Relaxed structures from a DFT study of P at the coincidence interface of Ru(0001) with β-Si3N4(0001)

They can include metastable forms and reference structures, such as a clean host or a free molecule. Learned potentials proposed many of the starting structures, and made any amorphous part.

A slab (N96PRu150Si72), relaxed in r2SCAN with the first 67 atoms held:
319
Lattice="13.5215 0 0 -6.7608 11.71 0 0 0 35.77" pbc="T T F"
N 11.282 1.07 15.294
N 2.063 1.39 15.295
N 6.953 1.432 15.294
N 4.525 4.998 15.295
N 0.169 5.326 15.295
N 8.827 5.316 15.28
N -2.257 8.893 15.28
N 2.044 9.211 15.294
N 6.948 9.215 15.28
Si 5.221 1.648 15.429
Si -1.186 2.462 15.429
Si 9.543 3.704 15.356
Si -1.563 5.524 15.421
Si 5.563 6.399 15.421
Si 2.723 7.604 15.429
Si 5.194 9.401 15.356
Si -1.219 10.318 15.356
Si -4.003 11.5 15.421
N 4.496 0.027 15.486
N -2.228 3.9 15.486
N 4.488 7.787 15.486
N 9.013 0.001 16.692
Si 10.805 0.17 16.692
Si 7.971 1.469 16.692
N 8.974 2.833 16.679
N 2.252 3.904 16.69
Si 8.375 6.158 16.708
N -4.508 7.808 16.66
Si -2.761 8.08 16.708
Si 7.904 9.185 16.708
Si 1.502 10.075 16.692
N -0.181 10.261 16.679
N 4.724 10.329 16.679
Si 1.597 2.174 16.758
N -0.166 2.264 16.848
N 4.882 2.631 16.848
Si 4.079 4.202 16.758
Si 1.082 5.337 16.758
N 2.041 6.818 16.848
N -2.109 6.414 16.856
N 6.606 6.427 16.856
N -4.501 10.583 16.856
Ru -3.128 5.488 18.645
Ru 6.313 7.772 18.645
Ru -3.189 10.163 18.645
Ru 2.24 0.791 18.666
Ru -0.457 0.888 18.69
Ru 6.22 3.066 18.69
Ru 9.002 3.11 18.708
Ru 4.955 5.45 18.666
Ru 7.588 5.405 18.734
Ru -0.438 5.472 18.666
Ru -1.716 7.775 18.734
Ru 0.995 7.76 18.69
Ru -0.434 10.147 18.708
Ru -5.877 10.243 18.734
Ru 4.95 10.166 18.708
Ru 4.944 0.763 18.763
Ru 3.578 3.05 18.85
Ru -1.814 3.144 18.763
Ru 0.849 3.183 18.85
Ru 2.329 5.48 18.85
Ru -4.508 7.808 18.815
Ru 3.627 7.806 18.763
Ru 7.614 0.785 18.866
Ru 10.392 0.82 18.866
Ru 2.272 10.108 18.866
N 4.504 0.002 6.5
N -2.253 3.906 6.5
N 4.506 7.806 6.5
N 11.256 1.064 6.7
N 2.05 1.436 6.706
N 6.972 1.412 6.7
N 4.492 4.963 6.706
N 0.216 5.314 6.706
N 8.81 5.338 6.694
N -2.268 8.867 6.694
N 2.051 9.238 6.7
N 6.976 9.219 6.694
Si 2.808 0.046 6.945
Si 5.39 1.449 6.945
Si 12.079 2.415 6.945
Si 9.569 3.949 6.933
Si -1.367 5.352 6.945
Si 5.316 6.315 6.945
Si 2.81 7.849 6.945
Si 5.393 9.256 6.933
Si -1.444 10.22 6.933
Si 10.762 0.187 8.049
Si 7.977 1.423 8.049
Si 8.298 6.202 8.045
Si -2.76 7.992 8.045
Si 7.979 9.23 8.045
Si 1.539 10.103 8.049
N 9.013 0.001 8.077
Si 1.538 2.298 8.057
N 9.059 2.851 8.14
N 2.252 3.905 8.086
Si 4.001 4.089 8.057
Si 1.219 5.326 8.057
N -4.508 7.808 8.071
N 4.697 10.246 8.14
N -0.239 10.326 8.14
N 4.696 2.439 8.154
N -0.238 2.521 8.154
N -2.063 6.343 8.151
N 6.522 6.423 8.151
N 2.299 6.753 8.154
N -4.462 10.658 8.151
N 4.505 0.001 9.553
N 11.294 1.003 9.569
N 1.979 1.429 9.576
N 7.005 1.475 9.569
Si 5.248 1.623 9.623
Si -1.221 2.451 9.623
Si 9.491 3.737 9.606
N -2.255 3.905 9.553
N 4.533 4.905 9.576
N 8.739 5.333 9.562
N 0.245 5.379 9.576
Si -1.512 5.526 9.621
Si 5.539 6.354 9.621
Si 2.731 7.639 9.623
N 4.506 7.807 9.553
N -2.228 8.808 9.562
N 1.98 9.235 9.569
N 7.006 9.283 9.562
Si 5.249 9.43 9.606
Si -1.222 10.257 9.606
Si -4.031 11.544 9.621
N 9.013 0.001 11.019
Si 10.769 0.186 11.005
Si 7.976 1.429 11.005
Si 1.534 2.293 11.014
N -0.229 2.47 11.049
N 4.736 2.473 11.049
N 9.012 2.868 11.027
N 2.252 3.905 11.024
Si 4.007 4.088 11.013
Si 1.216 5.333 11.014
Si 8.294 6.198 10.998
N -2.024 6.376 11.046
N 6.531 6.372 11.046
N 2.251 6.771 11.049
N -4.508 7.808 11.004
Si -2.754 7.99 10.998
Si 7.979 9.236 10.998
Si 1.534 10.099 11.005
N -0.229 10.277 11.027
N 4.736 10.279 11.027
N -4.511 10.675 11.046
N 11.289 1.031 12.45
N 6.984 1.457 12.45
N 8.771 5.327 12.44
N -2.239 8.838 12.44
N 2.007 9.226 12.45
N 6.986 9.258 12.44
N 4.503 0.003 12.497
N 2.009 1.422 12.458
Si 5.223 1.619 12.501
Si -1.212 2.475 12.501
Si 9.512 3.72 12.467
N -2.252 3.906 12.497
N 4.524 4.935 12.458
N 0.224 5.357 12.458
Si -1.535 5.52 12.496
Si 5.545 6.377 12.496
Si 2.747 7.62 12.5
N 4.506 7.804 12.497
Si 5.224 9.419 12.467
Si -1.218 10.284 12.467
Si -4.014 11.527 12.496
N 9.013 0.001 13.916
Si 10.776 0.182 13.882
Si 7.975 1.437 13.882
Si 1.538 2.287 13.895
N -0.219 2.464 13.943
N 4.735 2.485 13.943
N 9.019 2.868 13.894
N 2.252 3.905 13.923
Si 4.011 4.094 13.895
Si 1.209 5.333 13.895
Si 8.296 6.196 13.872
N -2.031 6.381 13.94
N 6.539 6.376 13.939
N 2.241 6.765 13.943
N -4.508 7.808 13.895
Si -2.753 7.993 13.872
Si 7.975 9.235 13.872
Si 1.528 10.094 13.882
N -0.233 10.283 13.894
N 4.732 10.273 13.894
N -4.511 10.667 13.939
Ru 0.914 1.539 20.808
Ru 3.591 1.503 20.83
Ru 6.285 1.567 20.815
Ru 11.733 1.578 20.815
Ru -0.496 3.943 20.829
Ru 4.967 3.926 20.808
Ru 7.648 3.888 20.794
Ru 10.34 3.92 20.768
Ru 0.873 6.243 20.806
Ru 9.008 6.204 20.79
Ru 3.66 6.262 20.829
Ru -3.118 8.605 20.791
Ru -0.433 8.585 20.794
Ru 2.259 8.563 20.816
Ru 4.985 8.598 20.774
Ru 7.627 8.611 20.79
Ru -1.807 10.897 20.767
Ru 6.304 10.947 20.799
Ru 8.991 1.581 20.89
Ru 2.252 3.903 20.853
Ru -1.829 6.236 20.871
Ru 6.311 6.274 20.872
Ru -4.491 10.914 20.872
Ru 0.896 10.899 20.89
Ru 3.631 10.939 20.895
Ru 2.248 0.776 22.946
Ru 0.884 3.12 22.948
Ru 3.616 3.114 22.949
Ru -0.456 5.473 22.944
Ru 2.256 5.484 22.946
Ru 4.963 5.468 22.945
Ru 7.663 5.463 22.938
Ru 10.347 5.462 22.946
Ru -1.803 7.815 22.939
Ru -3.145 10.144 22.945
Ru 4.975 10.144 22.947
Ru 7.656 10.154 22.946
Ru -0.455 0.786 22.96
Ru 4.961 0.767 22.966
Ru 7.644 0.779 22.959
Ru 10.366 0.799 22.964
Ru 6.306 3.121 22.954
Ru 9.01 3.147 22.953
Ru 11.7 3.133 22.964
Ru -4.508 7.81 22.959
Ru 0.905 7.811 22.953
Ru 3.617 7.82 22.97
Ru 6.309 7.825 22.954
Ru -0.472 10.142 22.954
Ru 2.264 10.144 22.964
Ru 0.9 1.564 25.115
Ru 3.6 1.564 25.112
Ru 6.305 1.567 25.117
Ru 9.013 1.563 25.117
Ru 11.721 1.564 25.1
Ru -0.451 3.907 25.106
Ru 2.252 3.905 25.087
Ru 4.953 3.907 25.113
Ru 7.656 3.907 25.107
Ru 10.36 3.909 25.108
Ru -1.808 6.248 25.111
Ru 0.898 6.244 25.109
Ru 3.604 6.245 25.114
Ru 9.009 6.247 25.101
Ru 6.31 6.252 25.119
Ru -3.156 8.587 25.099
Ru -0.453 8.586 25.104
Ru 2.251 8.582 25.101
Ru 4.96 8.594 25.117
Ru 7.661 8.591 25.088
Ru -4.51 10.926 25.121
Ru -1.807 10.926 25.113
Ru 0.902 10.927 25.119
Ru 3.607 10.931 25.122
Ru 6.307 10.931 25.115
Ru 2.251 0.781 27.234
Ru 7.66 0.781 27.237
Ru 10.366 0.784 27.245
Ru 0.9 3.127 27.24
Ru 3.601 3.123 27.243
Ru 9.008 3.128 27.239
Ru -0.454 5.466 27.234
Ru 2.251 5.464 27.239
Ru 4.955 5.465 27.235
Ru 7.662 5.465 27.238
Ru 10.362 5.468 27.239
Ru -1.808 7.809 27.237
Ru 0.893 7.803 27.25
Ru 6.31 7.81 27.248
Ru -3.156 10.146 27.241
Ru -0.455 10.147 27.24
Ru 2.251 10.146 27.247
Ru 4.957 10.15 27.231
Ru 7.661 10.144 27.247
Ru -0.454 0.784 27.254
Ru 4.954 0.779 27.253
Ru -1.807 3.131 27.251
Ru 6.308 3.126 27.25
Ru -4.506 7.805 27.255
Ru 3.605 7.81 27.256
Ru 0.9 1.568 29.294
Ru 3.609 1.564 29.288
Ru 6.303 1.567 29.288
Ru 9.008 1.564 29.294
Ru 11.718 1.616 29.286
Ru -0.452 3.901 29.286
Ru 2.252 3.906 29.282
Ru 4.952 3.893 29.287
Ru 7.661 3.907 29.288
Ru 10.36 3.903 29.285
Ru -1.805 6.249 29.292
Ru 0.905 6.242 29.286
Ru 3.603 6.242 29.294
Ru 6.305 6.24 29.299
Ru 9.008 6.243 29.288
Ru -3.16 8.592 29.29
Ru -0.453 8.593 29.287
Ru 2.206 8.561 29.286
Ru 7.703 8.564 29.287
Ru -4.508 10.932 29.3
Ru -1.806 10.929 29.289
Ru 0.898 10.93 29.293
Ru 6.415 10.991 29.349
Ru 4.959 8.46 29.354
Ru 3.497 10.994 29.35
P 4.955 10.147 30.893

A slab (N96PRu150Si72), relaxed in r2SCAN with the first 67 atoms held:
319
Lattice="13.5215 0 0 -6.7608 11.71 0 0 0 35.77" pbc="T T F"
N 11.282 1.07 15.294
N 2.063 1.39 15.295
N 6.953 1.432 15.294
N 4.525 4.998 15.295
N 0.169 5.326 15.295
N 8.827 5.316 15.28
N -2.257 8.893 15.28
N 2.044 9.211 15.294
N 6.948 9.215 15.28
Si 5.221 1.648 15.429
Si -1.186 2.462 15.429
Si 9.543 3.704 15.356
Si -1.563 5.524 15.421
Si 5.563 6.399 15.421
Si 2.723 7.604 15.429
Si 5.194 9.401 15.356
Si -1.219 10.318 15.356
Si -4.003 11.5 15.421
N 4.496 0.027 15.486
N -2.228 3.9 15.486
N 4.488 7.787 15.486
N 9.013 0.001 16.692
Si 10.805 0.17 16.692
Si 7.971 1.469 16.692
N 8.974 2.833 16.679
N 2.252 3.904 16.69
Si 8.375 6.158 16.708
N -4.508 7.808 16.66
Si -2.761 8.08 16.708
Si 7.904 9.185 16.708
Si 1.502 10.075 16.692
N -0.181 10.261 16.679
N 4.724 10.329 16.679
Si 1.597 2.174 16.758
N -0.166 2.264 16.848
N 4.882 2.631 16.848
Si 4.079 4.202 16.758
Si 1.082 5.337 16.758
N 2.041 6.818 16.848
N -2.109 6.414 16.856
N 6.606 6.427 16.856
N -4.501 10.583 16.856
Ru -3.128 5.488 18.645
Ru 6.313 7.772 18.645
Ru -3.189 10.163 18.645
Ru 2.24 0.791 18.666
Ru -0.457 0.888 18.69
Ru 6.22 3.066 18.69
Ru 9.002 3.11 18.708
Ru 4.955 5.45 18.666
Ru 7.588 5.405 18.734
Ru -0.438 5.472 18.666
Ru -1.716 7.775 18.734
Ru 0.995 7.76 18.69
Ru -0.434 10.147 18.708
Ru -5.877 10.243 18.734
Ru 4.95 10.166 18.708
Ru 4.944 0.763 18.763
Ru 3.578 3.05 18.85
Ru -1.814 3.144 18.763
Ru 0.849 3.183 18.85
Ru 2.329 5.48 18.85
Ru -4.508 7.808 18.815
Ru 3.627 7.806 18.763
Ru 7.614 0.785 18.866
Ru 10.392 0.82 18.866
Ru 2.272 10.108 18.866
N 4.504 0.002 6.5
N -2.253 3.906 6.5
N 4.506 7.806 6.5
N 11.256 1.064 6.699
N 2.05 1.436 6.706
N 6.972 1.413 6.699
N 4.492 4.963 6.706
N 0.216 5.315 6.706
N 8.81 5.338 6.694
N -2.268 8.867 6.694
N 2.051 9.238 6.699
N 6.976 9.219 6.694
Si 2.809 0.046 6.944
Si 5.39 1.45 6.945
Si 12.079 2.415 6.945
Si 9.57 3.949 6.933
Si -1.367 5.352 6.944
Si 5.316 6.315 6.944
Si 2.81 7.849 6.945
Si 5.393 9.256 6.933
Si -1.444 10.22 6.933
Si 10.762 0.187 8.049
Si 7.977 1.423 8.049
Si 8.298 6.202 8.045
Si -2.76 7.992 8.045
Si 7.98 9.23 8.045
Si 1.539 10.103 8.049
N 9.013 0.001 8.076
Si 1.538 2.299 8.057
N 9.059 2.851 8.14
N 2.252 3.905 8.086
Si 4.001 4.089 8.057
Si 1.219 5.327 8.057
N -4.508 7.808 8.07
N 4.697 10.246 8.14
N -0.239 10.326 8.14
N 4.696 2.439 8.154
N -0.238 2.521 8.154
N -2.063 6.343 8.151
N 6.522 6.423 8.151
N 2.3 6.753 8.154
N -4.462 10.658 8.151
N 4.505 0.001 9.553
N 11.294 1.003 9.568
N 1.978 1.429 9.576
N 7.005 1.476 9.568
Si 5.248 1.623 9.623
Si -1.221 2.451 9.623
Si 9.491 3.737 9.606
N -2.255 3.905 9.553
N 4.533 4.905 9.576
N 8.739 5.332 9.562
N 0.245 5.38 9.576
Si -1.512 5.526 9.621
Si 5.539 6.354 9.621
Si 2.731 7.639 9.623
N 4.507 7.807 9.553
N -2.228 8.808 9.562
N 1.98 9.235 9.568
N 7.007 9.283 9.562
Si 5.249 9.43 9.606
Si -1.222 10.257 9.606
Si -4.031 11.544 9.621
N 9.013 0.001 11.018
Si 10.769 0.186 11.005
Si 7.976 1.429 11.005
Si 1.534 2.293 11.013
N -0.229 2.47 11.049
N 4.736 2.473 11.049
N 9.012 2.868 11.027
N 2.252 3.905 11.024
Si 4.007 4.088 11.013
Si 1.216 5.333 11.013
Si 8.294 6.198 10.998
N -2.024 6.376 11.046
N 6.531 6.372 11.046
N 2.251 6.771 11.049
N -4.508 7.808 11.004
Si -2.754 7.99 10.998
Si 7.979 9.236 10.998
Si 1.534 10.099 11.005
N -0.229 10.277 11.027
N 4.736 10.279 11.027
N -4.511 10.675 11.046
N 11.289 1.031 12.45
N 6.984 1.457 12.45
N 8.771 5.327 12.44
N -2.239 8.838 12.44
N 2.007 9.226 12.45
N 6.986 9.258 12.44
N 4.503 0.003 12.497
N 2.009 1.422 12.458
Si 5.223 1.619 12.501
Si -1.212 2.475 12.501
Si 9.512 3.72 12.467
N -2.252 3.906 12.497
N 4.524 4.935 12.458
N 0.224 5.357 12.458
Si -1.535 5.52 12.496
Si 5.545 6.377 12.496
Si 2.747 7.62 12.501
N 4.506 7.804 12.497
Si 5.224 9.419 12.467
Si -1.218 10.284 12.467
Si -4.014 11.527 12.496
N 9.013 0.001 13.916
Si 10.776 0.182 13.882
Si 7.975 1.437 13.882
Si 1.538 2.287 13.895
N -0.219 2.464 13.943
N 4.735 2.485 13.943
N 9.019 2.868 13.894
N 2.252 3.905 13.923
Si 4.011 4.094 13.895
Si 1.209 5.333 13.895
Si 8.296 6.196 13.872
N -2.031 6.381 13.94
N 6.539 6.376 13.939
N 2.241 6.765 13.943
N -4.508 7.808 13.895
Si -2.753 7.993 13.872
Si 7.975 9.235 13.872
Si 1.528 10.094 13.882
N -0.233 10.283 13.894
N 4.732 10.273 13.894
N -4.511 10.667 13.939
Ru 0.915 1.537 20.809
Ru 3.59 1.502 20.828
Ru 6.285 1.566 20.816
Ru 11.733 1.575 20.815
Ru -0.496 3.942 20.828
Ru 4.968 3.925 20.808
Ru 7.648 3.887 20.795
Ru 10.339 3.92 20.769
Ru 0.873 6.242 20.806
Ru 9.008 6.203 20.791
Ru 3.66 6.261 20.829
Ru -3.118 8.603 20.79
Ru -0.433 8.584 20.794
Ru 2.259 8.562 20.816
Ru 4.986 8.6 20.769
Ru 7.627 8.609 20.789
Ru -1.807 10.896 20.767
Ru 6.306 10.946 20.796
Ru 8.991 1.581 20.889
Ru 2.252 3.901 20.854
Ru -1.829 6.235 20.872
Ru 6.312 6.271 20.872
Ru -4.491 10.913 20.875
Ru 0.894 10.899 20.889
Ru 3.635 10.937 20.889
Ru 2.245 0.772 22.949
Ru 0.883 3.116 22.948
Ru -0.457 5.471 22.943
Ru 2.256 5.483 22.947
Ru 4.964 5.465 22.945
Ru 7.665 5.462 22.94
Ru 10.348 5.46 22.946
Ru -1.802 7.811 22.94
Ru 6.31 7.825 22.95
Ru -3.145 10.141 22.945
Ru 7.656 10.152 22.946
Ru 4.961 0.764 22.968
Ru 7.645 0.777 22.959
Ru 10.369 0.795 22.96
Ru 13.068 0.782 22.959
Ru 3.617 3.111 22.951
Ru 6.306 3.118 22.954
Ru 9.012 3.146 22.954
Ru 11.701 3.128 22.966
Ru -4.509 7.808 22.962
Ru 0.906 7.809 22.953
Ru 3.617 7.819 22.964
Ru -0.47 10.138 22.954
Ru 2.264 10.14 22.956
Ru 4.979 10.142 22.954
Ru 0.903 1.562 25.129
Ru 3.602 1.559 25.108
Ru 6.304 1.562 25.116
Ru 9.014 1.56 25.115
Ru 11.722 1.56 25.113
Ru -0.454 3.902 25.107
Ru 2.255 3.9 25.085
Ru 4.952 3.902 25.112
Ru 7.658 3.903 25.106
Ru 10.364 3.905 25.113
Ru -1.807 6.244 25.113
Ru 0.899 6.24 25.111
Ru 3.606 6.24 25.107
Ru 6.31 6.248 25.116
Ru 9.01 6.245 25.105
Ru -3.156 8.583 25.098
Ru -0.453 8.582 25.107
Ru 2.251 8.579 25.114
Ru 4.963 8.585 25.11
Ru 7.661 8.586 25.102
Ru -4.507 10.924 25.134
Ru -1.806 10.925 25.109
Ru 0.901 10.925 25.113
Ru 3.604 10.93 25.112
Ru 6.311 10.928 25.128
Ru 2.254 0.779 27.245
Ru 7.661 0.777 27.24
Ru 10.364 0.773 27.246
Ru 0.9 3.135 27.215
Ru 3.6 3.121 27.246
Ru 6.311 3.123 27.247
Ru 9.008 3.123 27.24
Ru -0.456 5.463 27.239
Ru 2.257 5.464 27.242
Ru 4.956 5.462 27.236
Ru 7.662 5.46 27.238
Ru 10.363 5.464 27.241
Ru -1.807 7.8 27.242
Ru 0.899 7.801 27.248
Ru 6.306 7.806 27.248
Ru -3.143 10.134 27.212
Ru -0.448 10.146 27.243
Ru 2.248 10.147 27.243
Ru 4.946 10.14 27.215
Ru 7.663 10.14 27.246
Ru -0.452 0.78 27.253
Ru 4.956 0.771 27.256
Ru -1.802 3.124 27.256
Ru -4.504 7.806 27.259
Ru 3.607 7.798 27.253
Ru 3.641 1.579 29.294
Ru 6.305 1.56 29.29
Ru 9.017 1.558 29.291
Ru 11.682 1.58 29.292
Ru -0.455 3.901 29.284
Ru 2.255 3.902 29.277
Ru 4.952 3.892 29.289
Ru 7.662 3.903 29.287
Ru 10.365 3.896 29.289
Ru -1.804 6.24 29.296
Ru 0.904 6.245 29.286
Ru 3.606 6.24 29.292
Ru 6.311 6.243 29.294
Ru 9.009 6.245 29.291
Ru 7.658 8.54 29.296
Ru -3.155 8.583 29.287
Ru -0.451 8.582 29.285
Ru 2.247 8.579 29.286
Ru 4.958 8.583 29.285
Ru -1.802 10.923 29.283
Ru 0.902 10.929 29.292
Ru 3.6 10.926 29.283
Ru 6.322 10.929 29.347
Ru 0.897 1.549 29.353
Ru -4.513 10.93 29.362
P -5.86 11.701 31.078

A slab (N96PRu149Si72), relaxed in r2SCAN with the first 67 atoms held:
318
Lattice="13.5215 0 0 -6.7608 11.71 0 0 0 35.77" pbc="T T F"
N 11.282 1.07 15.294
N 2.063 1.39 15.295
N 6.953 1.432 15.294
N 4.525 4.998 15.295
N 0.169 5.326 15.295
N 8.827 5.316 15.28
N -2.257 8.893 15.28
N 2.044 9.211 15.294
N 6.948 9.215 15.28
Si 5.221 1.648 15.429
Si -1.186 2.462 15.429
Si 9.543 3.704 15.356
Si -1.563 5.524 15.421
Si 5.563 6.399 15.421
Si 2.723 7.604 15.429
Si 5.194 9.401 15.356
Si -1.219 10.318 15.356
Si -4.003 11.5 15.421
N 4.496 0.027 15.486
N -2.228 3.9 15.486
N 4.488 7.787 15.486
N 9.013 0.001 16.692
Si 10.805 0.17 16.692
Si 7.971 1.469 16.692
N 8.974 2.833 16.679
N 2.252 3.904 16.69
Si 8.375 6.158 16.708
N -4.508 7.808 16.66
Si -2.761 8.08 16.708
Si 7.904 9.185 16.708
Si 1.502 10.075 16.692
N -0.181 10.261 16.679
N 4.724 10.329 16.679
Si 1.597 2.174 16.758
N -0.166 2.264 16.848
N 4.882 2.631 16.848
Si 4.079 4.202 16.758
Si 1.082 5.337 16.758
N 2.041 6.818 16.848
N -2.109 6.414 16.856
N 6.606 6.427 16.856
N -4.501 10.583 16.856
Ru -3.128 5.488 18.645
Ru 6.313 7.772 18.645
Ru -3.189 10.163 18.645
Ru 2.24 0.791 18.666
Ru -0.457 0.888 18.69
Ru 6.22 3.066 18.69
Ru 9.002 3.11 18.708
Ru 4.955 5.45 18.666
Ru 7.588 5.405 18.734
Ru -0.438 5.472 18.666
Ru -1.716 7.775 18.734
Ru 0.995 7.76 18.69
Ru -0.434 10.147 18.708
Ru -5.877 10.243 18.734
Ru 4.95 10.166 18.708
Ru 4.944 0.763 18.763
Ru 3.578 3.05 18.85
Ru -1.814 3.144 18.763
Ru 0.849 3.183 18.85
Ru 2.329 5.48 18.85
Ru -4.508 7.808 18.815
Ru 3.627 7.806 18.763
Ru 7.614 0.785 18.866
Ru 10.392 0.82 18.866
Ru 2.272 10.108 18.866
N 4.504 0.002 6.5
N -2.253 3.906 6.5
N 4.506 7.806 6.5
N 11.256 1.064 6.699
N 2.05 1.436 6.706
N 6.971 1.412 6.699
N 4.491 4.963 6.706
N 0.216 5.314 6.706
N 8.809 5.338 6.694
N -2.268 8.867 6.694
N 2.051 9.238 6.699
N 6.976 9.219 6.694
Si 2.808 0.046 6.944
Si 5.389 1.45 6.945
Si 12.079 2.415 6.945
Si 9.57 3.949 6.933
Si -1.367 5.352 6.945
Si 5.316 6.315 6.944
Si 2.81 7.849 6.945
Si 5.393 9.256 6.933
Si -1.444 10.22 6.933
Si 10.762 0.187 8.049
Si 7.977 1.423 8.049
Si 8.298 6.202 8.045
Si -2.76 7.992 8.045
Si 7.979 9.23 8.045
Si 1.539 10.103 8.049
N 9.013 0.001 8.077
Si 1.538 2.298 8.057
N 9.059 2.851 8.14
N 2.252 3.905 8.086
Si 4.001 4.089 8.057
Si 1.219 5.326 8.057
N -4.508 7.808 8.07
N 4.697 10.246 8.14
N -0.239 10.326 8.14
N 4.696 2.439 8.154
N -0.238 2.521 8.154
N -2.063 6.343 8.151
N 6.522 6.423 8.151
N 2.299 6.753 8.154
N -4.462 10.658 8.151
N 4.505 0.001 9.553
N 11.294 1.003 9.568
N 1.978 1.429 9.576
N 7.005 1.476 9.568
Si 5.247 1.623 9.623
Si -1.221 2.451 9.623
Si 9.491 3.737 9.606
N -2.255 3.905 9.553
N 4.533 4.905 9.576
N 8.739 5.333 9.562
N 0.245 5.38 9.576
Si -1.512 5.526 9.621
Si 5.539 6.354 9.621
Si 2.73 7.639 9.623
N 4.506 7.807 9.553
N -2.228 8.808 9.562
N 1.98 9.235 9.568
N 7.006 9.283 9.562
Si 5.249 9.43 9.606
Si -1.222 10.257 9.606
Si -4.031 11.544 9.621
N 9.013 0.001 11.018
Si 10.769 0.186 11.005
Si 7.976 1.429 11.005
Si 1.534 2.293 11.013
N -0.229 2.47 11.049
N 4.736 2.473 11.049
N 9.012 2.868 11.027
N 2.252 3.905 11.025
Si 4.007 4.088 11.013
Si 1.216 5.333 11.013
Si 8.294 6.198 10.998
N -2.024 6.376 11.046
N 6.531 6.372 11.046
N 2.25 6.771 11.049
N -4.508 7.808 11.004
Si -2.754 7.99 10.998
Si 7.979 9.236 10.998
Si 1.534 10.099 11.005
N -0.229 10.277 11.027
N 4.736 10.279 11.027
N -4.511 10.675 11.046
N 11.289 1.031 12.45
N 6.984 1.457 12.45
N 8.771 5.327 12.44
N -2.239 8.838 12.44
N 2.007 9.226 12.45
N 6.986 9.258 12.44
N 4.503 0.003 12.497
N 2.009 1.422 12.458
Si 5.223 1.619 12.501
Si -1.212 2.475 12.5
Si 9.512 3.72 12.467
N -2.252 3.906 12.497
N 4.524 4.935 12.458
N 0.224 5.357 12.458
Si -1.535 5.52 12.496
Si 5.545 6.377 12.496
Si 2.747 7.62 12.5
N 4.506 7.804 12.497
Si 5.224 9.419 12.467
Si -1.218 10.284 12.467
Si -4.014 11.527 12.496
N 9.013 0.001 13.916
Si 10.776 0.182 13.882
Si 7.975 1.437 13.882
Si 1.538 2.287 13.895
N -0.219 2.464 13.943
N 4.735 2.485 13.943
N 9.019 2.868 13.894
N 2.252 3.905 13.923
Si 4.011 4.094 13.895
Si 1.209 5.333 13.895
Si 8.296 6.196 13.872
N -2.031 6.381 13.94
N 6.539 6.376 13.94
N 2.241 6.765 13.943
N -4.508 7.808 13.895
Si -2.754 7.993 13.872
Si 7.975 9.235 13.872
Si 1.528 10.094 13.882
N -0.233 10.283 13.894
N 4.732 10.273 13.894
N -4.511 10.667 13.939
Ru 0.913 1.536 20.805
Ru 3.592 1.5 20.828
Ru 6.287 1.565 20.814
Ru 11.732 1.575 20.816
Ru -0.498 3.941 20.828
Ru 4.971 3.925 20.806
Ru 7.648 3.887 20.795
Ru 10.341 3.919 20.769
Ru 0.872 6.244 20.805
Ru 9.008 6.203 20.79
Ru 3.662 6.263 20.827
Ru -3.118 8.603 20.79
Ru -0.433 8.583 20.795
Ru 2.259 8.563 20.816
Ru 4.984 8.599 20.77
Ru 7.627 8.61 20.79
Ru -1.806 10.897 20.768
Ru 6.304 10.946 20.793
Ru 8.991 1.579 20.89
Ru 2.252 3.902 20.858
Ru -1.828 6.235 20.875
Ru 6.312 6.271 20.875
Ru -4.489 10.912 20.873
Ru 0.894 10.898 20.889
Ru 3.633 10.936 20.89
Ru 2.248 0.771 22.948
Ru 0.884 3.117 22.943
Ru 3.616 3.11 22.943
Ru -0.458 5.472 22.947
Ru 2.256 5.483 22.943
Ru 4.966 5.466 22.947
Ru 7.665 5.461 22.941
Ru 10.347 5.46 22.949
Ru -1.802 7.812 22.943
Ru -3.143 10.139 22.949
Ru 7.655 10.148 22.942
Ru 4.962 0.762 22.964
Ru 7.644 0.776 22.961
Ru 10.37 0.795 22.961
Ru 13.065 0.782 22.954
Ru 6.31 3.118 22.953
Ru 9.012 3.145 22.956
Ru 11.697 3.128 22.964
Ru 0.905 7.811 22.955
Ru 3.617 7.821 22.966
Ru 6.312 7.825 22.95
Ru 9.013 7.807 22.963
Ru -0.471 10.137 22.956
Ru 2.265 10.139 22.961
Ru 4.976 10.14 22.957
Ru 0.904 1.554 25.096
Ru 3.601 1.552 25.095
Ru 6.304 1.563 25.119
Ru 9.012 1.561 25.116
Ru 11.723 1.56 25.12
Ru -0.457 3.907 25.095
Ru 2.252 3.902 25.093
Ru 4.96 3.906 25.097
Ru 7.659 3.901 25.11
Ru 10.361 3.903 25.114
Ru -1.802 6.24 25.118
Ru 0.892 6.243 25.096
Ru 3.614 6.243 25.094
Ru 6.305 6.242 25.117
Ru 9.011 6.245 25.105
Ru -3.157 8.582 25.104
Ru -0.451 8.582 25.108
Ru 2.251 8.577 25.12
Ru 4.959 8.586 25.114
Ru 7.664 8.585 25.105
Ru -4.507 10.928 25.119
Ru -1.804 10.922 25.113
Ru 0.899 10.923 25.119
Ru 3.607 10.926 25.119
Ru 6.31 10.928 25.11
Ru 2.253 0.774 27.238
Ru 7.665 0.774 27.242
Ru 10.361 0.774 27.242
Ru 0.897 3.118 27.204
Ru 3.607 3.117 27.204
Ru 9.011 3.125 27.247
Ru -0.456 5.462 27.238
Ru 2.253 5.465 27.202
Ru 4.959 5.464 27.238
Ru 7.661 5.462 27.24
Ru 10.363 5.462 27.242
Ru -1.806 7.802 27.241
Ru 6.311 7.803 27.243
Ru -3.156 10.143 27.242
Ru -0.457 10.14 27.247
Ru 2.252 10.149 27.244
Ru 4.964 10.144 27.247
Ru 7.661 10.144 27.241
Ru -0.442 0.781 27.255
Ru 4.948 0.779 27.256
Ru -1.8 3.125 27.256
Ru 6.302 3.125 27.254
Ru 0.898 7.793 27.256
Ru 3.607 7.795 27.258
Ru 9.013 7.804 27.263
P 2.252 3.896 29.149
Ru 0.882 1.544 29.301
Ru 3.625 1.539 29.301
Ru 11.71 1.549 29.288
Ru 6.318 1.551 29.288
Ru 9.013 1.562 29.294
Ru -0.488 3.892 29.299
Ru 4.987 3.89 29.299
Ru 7.608 3.902 29.292
Ru 10.417 3.903 29.292
Ru -1.806 6.244 29.306
Ru 6.31 6.242 29.306
Ru 9.012 6.243 29.291
Ru 0.898 6.262 29.3
Ru 3.609 6.265 29.3
Ru -0.429 8.533 29.291
Ru 4.935 8.534 29.292
Ru -3.158 8.583 29.29
Ru 2.251 8.594 29.289
Ru 7.663 8.583 29.29
Ru -4.51 10.922 29.306
Ru 0.898 10.921 29.293
Ru 3.606 10.921 29.294
Ru -1.834 10.97 29.293
Ru 6.338 10.971 29.292
